Relaxed structures: P21/c Ba3P14(011) on Pnma Ca2GeO4(100)

1 cell of Ba3P14(011) on 3 of Ca2GeO4(100), with [100] along [010]; the film is strained by +3.6% and −4.1% in the plane and −0.1% along its normal. The learned potential PET-MAD placed the film on the substrate, for up to three pairs of terminations. DFT then relaxed up to 6 Å on each side of the interface, with the rest of the substrate held and the rest of the film rigid, and the same atoms of each slab alone.

The interface (18 Ba, 48 Ca, 24 Ge, 96 O and 84 P atoms), relaxed in r2SCAN+rVV10:
270
Lattice="0 6.7692 0 -15.7114 0 0 0 0 61.44" pbc="T T F"
Ca -12.921 1.692 6.751
Ca -7.684 1.692 6.751
Ca -2.446 1.692 6.751
O -11.994 3.599 7.133
O -6.757 3.599 7.133
O -1.52 3.599 7.133
O -11.994 6.556 7.136
O -6.757 6.556 7.136
O -1.52 6.556 7.136
Ge -12.657 5.076 7.841
Ge -7.42 5.076 7.841
Ge -2.183 5.076 7.841
O -14.374 5.077 8.04
O -9.137 5.077 8.04
O -3.9 5.077 8.04
O -14.227 1.69 8.445
O -8.989 1.69 8.445
O -3.752 1.69 8.445
Ca -15.664 3.426 8.944
Ca -10.427 3.426 8.944
Ca -5.19 3.426 8.944
Ca -15.664 6.723 8.949
Ca -10.427 6.723 8.949
Ca -5.19 6.723 8.949
O -11.895 5.074 9.469
O -6.658 5.074 9.469
O -1.421 5.074 9.469
O -11.706 1.692 9.957
O -6.468 1.692 9.957
O -1.231 1.692 9.957
Ge -13.44 1.691 10.074
Ge -8.203 1.691 10.074
Ge -2.966 1.691 10.074
O -14.208 0.299 10.825
O -8.97 0.299 10.825
O -3.733 0.299 10.825
O -14.209 3.083 10.824
O -8.972 3.083 10.824
O -3.735 3.083 10.824
Ca -13.112 5.076 11.408
Ca -7.875 5.076 11.408
Ca -2.638 5.076 11.408
Ca -10.516 1.692 12.089
Ca -5.279 1.692 12.089
Ca -0.042 1.692 12.089
O -11.606 3.677 12.731
O -6.369 3.677 12.731
O -1.132 3.677 12.731
O -11.606 6.477 12.731
O -6.369 6.477 12.731
O -1.132 6.477 12.731
O -14.325 5.077 13.54
Ge -10.835 5.077 13.501
O -9.088 5.077 13.54
Ge -5.597 5.077 13.501
O -3.851 5.077 13.54
Ge -0.36 5.077 13.501
O -14.601 1.692 14.067
O -9.364 1.692 14.067
O -4.126 1.692 14.067
Ca -13.093 0 14.595
Ca -7.856 0 14.595
Ca -2.619 0 14.595
Ca -13.093 3.385 14.595
Ca -7.856 3.385 14.595
Ca -2.619 3.385 14.595
O -11.585 5.077 15.123
O -6.348 5.077 15.123
O -1.111 5.077 15.123
O -11.861 1.692 15.649
O -6.623 1.692 15.649
O -1.386 1.692 15.649
Ge -15.351 1.692 15.689
Ge -10.114 1.692 15.689
Ge -4.877 1.692 15.689
O -14.58 0.292 16.459
O -9.342 0.292 16.459
O -4.105 0.292 16.459
O -14.58 3.092 16.459
O -9.342 3.092 16.459
O -4.105 3.092 16.459
Ca -15.669 5.077 17.1
Ca -10.432 5.077 17.1
Ca -5.195 5.077 17.1
Ca -13.051 1.692 17.766
Ca -7.814 1.692 17.766
Ca -2.577 1.692 17.766
O -11.961 3.677 18.408
O -6.724 3.677 18.408
O -1.487 3.677 18.408
O -11.961 6.477 18.408
O -6.724 6.477 18.408
O -1.487 6.477 18.408
O -14.479 5.077 19.217
Ge -12.733 5.077 19.178
O -9.242 5.077 19.217
Ge -7.495 5.077 19.178
O -4.005 5.077 19.217
Ge -2.258 5.077 19.178
O -14.204 1.692 19.744
O -8.966 1.692 19.744
O -3.729 1.692 19.744
Ca -10.474 0 20.272
Ca -5.237 0 20.272
Ca 0 0 20.272
Ca -10.474 3.385 20.272
Ca -5.237 3.385 20.272
Ca 0 3.385 20.272
O -11.982 5.077 20.799
O -6.745 5.077 20.799
O -1.508 5.077 20.799
O -11.706 1.692 21.326
O -6.469 1.692 21.326
O -1.232 1.692 21.326
Ge -13.453 1.692 21.366
Ge -8.216 1.692 21.366
Ge -2.979 1.692 21.366
O -14.225 0.292 22.136
O -8.987 0.292 22.136
O -3.75 0.292 22.136
O -14.225 3.092 22.136
O -8.987 3.092 22.136
O -3.75 3.092 22.136
Ca -13.135 5.077 22.777
Ca -7.898 5.077 22.777
Ca -2.66 5.077 22.777
Ca -5.278 1.684 23.443
Ca -0.033 1.687 23.447
Ca -10.496 1.703 23.462
O -6.378 3.677 24.029
O -1.106 3.682 24.017
O -1.121 6.465 24.02
O -11.571 3.705 24.082
O -11.567 6.479 24.078
O -6.382 6.471 24.072
O -3.836 5.049 24.844
Ge -5.575 5.065 24.776
Ge -0.36 5.077 24.787
O -14.334 5.109 24.87
Ge -10.817 5.091 24.862
O -9.08 5.087 25.018
O -14.539 1.709 25.378
O -9.242 1.707 25.433
O -4.092 1.661 25.367
Ca -2.587 0.019 25.875
Ca -13.092 0.057 25.899
Ca -2.578 3.305 25.873
Ca -13.135 3.406 25.905
Ca -7.765 0.01 26.045
Ca -7.75 3.355 25.97
O -6.288 5.036 26.407
O -1.138 5.06 26.412
O -11.618 5.104 26.485
O -11.857 1.771 26.697
O -1.31 1.658 26.785
Ge -10.169 1.781 26.935
Ge -4.771 1.639 27.033
Ge -15.311 1.69 27.003
O -6.521 1.692 26.953
O -14.643 0.212 27.712
O -4.077 0.151 27.666
O -4.008 3.061 27.712
O -14.682 3.181 27.714
O -9.613 0.393 27.872
O -9.501 3.175 27.85
Ca -4.912 4.965 28.142
Ca -15.59 5.086 28.161
Ca -10.413 5.159 28.27
P -7.254 6.016 29.294
P -5.858 0.738 30.038
Ba -8.944 1.803 30.058
P -7.241 4.656 30.932
P -5.064 4.307 31.149
P -12.329 2.98 31.322
P -4.502 6.366 31.402
P -11.757 0.946 31.782
P -10.621 4.236 32.185
P -6.272 0.668 32.282
Ba -2.877 2.211 32.452
P -7.871 6.021 32.537
P -0.677 4.839 32.766
P -9.352 2.814 33.193
P -12.594 3.997 33.301
P -10.793 1.288 33.743
Ba -14.053 0.131 33.859
Ba -6.381 3.595 34.001
P -1.989 6.043 34.051
P -0.109 3.348 34.229
P -3.376 4.49 34.698
P -12.184 2.581 34.874
P -1.977 3.088 35.55
Ba -9.939 5.051 35.64
P -6.294 6.7 35.648
P -4.674 1.366 35.691
P -0.853 6.373 35.907
P -0.26 4.329 36.282
P -8.098 0.979 36.418
P -12.73 6.224 36.8
P -7.507 2.998 36.898
P -5.4 2.605 37.348
Ba -3.581 5.582 37.645
P -6.93 6.446 37.831
P -11.435 0.841 37.854
Ba -14.796 1.71 38.041
P -12.973 4.684 38.336
P -10.87 4.283 38.793
P -5.641 1.064 38.885
P -10.266 6.302 39.265
P -2.395 2.959 39.401
P -1.815 0.915 39.781
P -12.068 0.584 40.036
Ba -8.434 2.226 40.049
P -13.69 5.926 39.994
P -0.698 4.221 40.17
P -6.321 4.754 40.71
P -15.086 2.794 41.098
P -2.603 3.977 41.379
P -0.797 1.246 41.7
Ba -4.25 0.241 41.796
Ba -12.103 3.615 41.802
P -7.699 5.99 41.893
P -5.888 3.26 42.207
P -9.117 4.44 42.495
P -2.176 2.485 42.88
P -7.787 3.02 43.422
Ba -0.061 5 43.548
P -10.508 1.315 43.598
P -12.127 6.648 43.555
P -6.686 6.322 43.814
P -6.093 4.278 44.19
P -13.932 0.927 44.325
P -2.852 6.173 44.708
P -13.341 2.947 44.806
P -11.234 2.554 45.256
Ba -9.414 5.531 45.553
P -12.764 6.394 45.739
P -1.557 0.79 45.762
Ba -4.918 1.659 45.949
P -3.095 4.633 46.244
P -0.992 4.232 46.701
P -11.474 1.013 46.793
P -0.388 6.251 47.173
P -8.228 2.908 47.308
P -7.649 0.863 47.689
P -2.19 0.533 47.943
P -3.812 5.875 47.902
Ba -14.268 2.174 47.957
P -6.531 4.17 48.078
P -12.101 4.7 48.605
P -5.152 2.736 48.923
P -8.417 3.897 49.348
P -6.56 1.209 49.571
Ba -10.175 0.339 49.708
Ba -2.184 3.558 49.672
P -13.501 5.955 49.75
P -11.707 3.253 50.157
P -14.94 4.429 50.307
P -7.885 2.423 50.828
Ba -5.644 5.031 51.168
P -13.653 2.993 51.282
P -0.825 1.149 51.382
P -2.437 6.5 51.612
P -12.547 6.279 51.714
P -11.974 4.242 52.151
P -4.174 0.898 52.487
P -3.51 2.911 52.63
P -1.395 2.503 53.03
Ba -15.385 5.545 53.288
P -2.877 6.5 53.884
P -1.511 1.129 54.725

The strained slab of P21/c Ba3P14(011) alone (18 Ba and 84 P atoms), relaxed in r2SCAN+rVV10:
102
Lattice="0 6.7692 0 -15.7114 0 0 0 0 40.32" pbc="T T F"
P -7.018 6.085 7.225
P -5.644 0.728 8.041
Ba -8.818 1.671 8.685
P -7.108 4.722 8.927
P -4.98 4.313 9.3
P -4.337 6.348 9.447
P -12.26 2.981 9.803
P -11.674 0.949 10.247
P -6.063 0.729 10.35
P -7.677 6.085 10.58
P -10.566 4.241 10.661
Ba -2.897 2.203 10.819
P -0.666 4.819 11.132
P -9.294 2.813 11.65
P -12.537 3.964 11.788
Ba -14.048 0.111 12.232
P -10.724 1.267 12.209
Ba -6.34 3.667 12.249
P -1.978 6.036 12.4
P -0.109 3.347 12.609
P -3.369 4.495 13.06
P -12.131 2.531 13.344
P -1.979 3.092 13.928
P -4.679 1.379 14.049
Ba -9.944 5.064 13.999
P -6.298 6.713 14.006
P -0.857 6.386 14.265
P -0.264 4.342 14.64
P -8.103 0.991 14.776
P -12.734 6.237 15.159
P -7.512 3.011 15.257
P -5.405 2.618 15.707
Ba -3.585 5.595 16.004
P -11.439 0.854 16.213
P -6.935 6.458 16.189
Ba -14.8 1.723 16.4
P -12.978 4.697 16.695
P -5.645 1.077 17.244
P -10.874 4.296 17.152
P -10.27 6.315 17.624
P -2.399 2.972 17.759
P -1.82 0.928 18.14
P -12.072 0.597 18.394
Ba -8.439 2.238 18.407
P -13.695 5.939 18.353
P -0.702 4.234 18.529
P -6.326 4.767 19.068
P -15.091 2.807 19.456
P -2.608 3.99 19.737
P -0.801 1.259 20.059
Ba -4.254 0.254 20.154
Ba -12.108 3.628 20.16
P -7.703 6.002 20.252
P -5.893 3.273 20.566
P -9.121 4.453 20.854
P -2.181 2.498 21.239
P -7.792 3.033 21.781
Ba -0.066 5.013 21.907
P -12.132 6.661 21.914
P -10.512 1.328 21.957
P -6.691 6.334 22.173
P -6.098 4.291 22.548
P -13.936 0.94 22.684
P -2.856 6.186 23.066
P -13.345 2.96 23.164
P -11.238 2.567 23.615
Ba -9.418 5.544 23.911
P -1.561 0.802 24.12
P -12.768 6.407 24.097
Ba -4.922 1.672 24.308
P -3.1 4.646 24.603
P -0.996 4.245 25.06
P -11.479 1.026 25.151
P -0.392 6.264 25.532
P -8.232 2.92 25.667
P -7.653 0.876 26.047
P -2.195 0.546 26.302
Ba -14.272 2.187 26.315
P -3.817 5.887 26.26
P -6.536 4.182 26.437
P -12.106 4.713 26.964
P -5.157 2.749 27.282
P -8.422 3.91 27.706
P -6.564 1.222 27.929
Ba -2.189 3.571 28.031
Ba -10.18 0.352 28.067
P -13.505 5.968 28.108
P -11.711 3.266 28.515
P -14.944 4.441 28.666
P -7.889 2.436 29.187
Ba -5.648 5.044 29.526
P -13.658 3.006 29.64
P -0.829 1.162 29.74
P -2.441 6.513 29.971
P -12.552 6.292 30.073
P -11.979 4.255 30.509
P -4.178 0.911 30.845
P -3.514 2.924 30.988
P -1.399 2.516 31.388
Ba -15.39 5.557 31.646
P -2.882 6.512 32.243
P -1.516 1.142 33.083
